Relaxed point defects in Lu16Pt7Ge8 (Pm)

Each is one defect in a periodic cell, named by the atoms that it adds and removes. Nearby atoms may have rearranged, and its site needn't be the most stable one. Unless it was free, the lattice is the bulk crystal's, which may come from another functional.

One interstitial H atom (Ge16HLu32Pt14, net moment 0.9 μB), relaxed in r2SCAN with the lattice free:
63
Lattice="11.2817 -0.0153 -0.0055 -8.67 -8.462 -7.0838 -8.6929 8.4935 -7.0934" pbc="T T T"
Pt -8.721 -0.006 -12.126
Lu -5.998 -0.019 -11.058
Lu -11.458 -0.009 -10.979
Lu -8.706 -2.117 -10.187
Lu -8.7 2.118 -10.205
Lu -3.093 2.146 -10.165
Lu -3.105 -2.166 -10.145
Pt -5.982 2.12 -9.16
Pt -5.992 -2.115 -9.111
Pt -0.346 -2.136 -9.133
Pt -0.344 2.1 -9.141
Ge -9.951 -4.255 -8.559
Ge -4.279 4.269 -8.576
Ge -4.3 -4.223 -8.484
Ge -9.93 0.006 -8.483
Ge -4.316 -0.001 -8.495
Ge -9.937 4.222 -8.544
Lu -7.185 -4.251 -7.651
Lu -1.516 -4.266 -7.667
Lu -1.547 -0.01 -7.69
Lu -7.18 4.243 -7.676
Lu -1.521 4.22 -7.675
Lu -7.178 0.015 -7.646
Lu -4.519 2.225 -6.572
Lu 1.15 -6.355 -6.478
Lu -4.51 -6.335 -6.506
Lu 1.138 -2.17 -6.486
Lu 1.136 2.13 -6.469
Lu -4.524 6.32 -6.528
Lu 1.137 6.307 -6.469
Lu -4.525 -2.104 -6.429
Ge -1.725 -2.148 -5.651
Ge -1.75 -6.382 -5.623
Ge 3.948 -6.407 -5.594
Ge 3.911 -2.127 -5.624
Ge -1.795 2.082 -5.618
Ge 3.962 2.07 -5.588
Ge -1.76 6.346 -5.65
Ge 3.932 6.356 -5.609
Pt -5.693 -4.255 -5.006
Pt -0.075 -4.265 -5.02
Pt -0.043 -0.023 -5.044
Pt -5.711 4.247 -5.014
Pt -0.098 4.216 -5.007
H -4.63 -0.807 -4.661
Lu 2.684 -4.253 -3.983
Lu 2.672 -0.012 -3.979
Lu -2.994 4.238 -3.972
Lu 2.66 4.23 -3.96
Lu -2.959 -4.255 -3.949
Lu -2.786 -0.088 -3.9
Lu 5.648 -2.107 -3.151
Lu -0.014 -2.144 -3.109
Lu -0.032 2.085 -3.112
Lu 5.559 2.187 -3.045
Pt 2.716 -2.127 -2.07
Pt 8.32 2.074 -2.097
Pt 8.38 -2.166 -2.004
Pt 2.685 2.099 -2.046
Ge 4.388 -0.017 -1.458
Ge -1.242 -0.018 -1.394
Lu 1.518 -0.03 -0.556
Lu 7.146 -0.019 -0.594
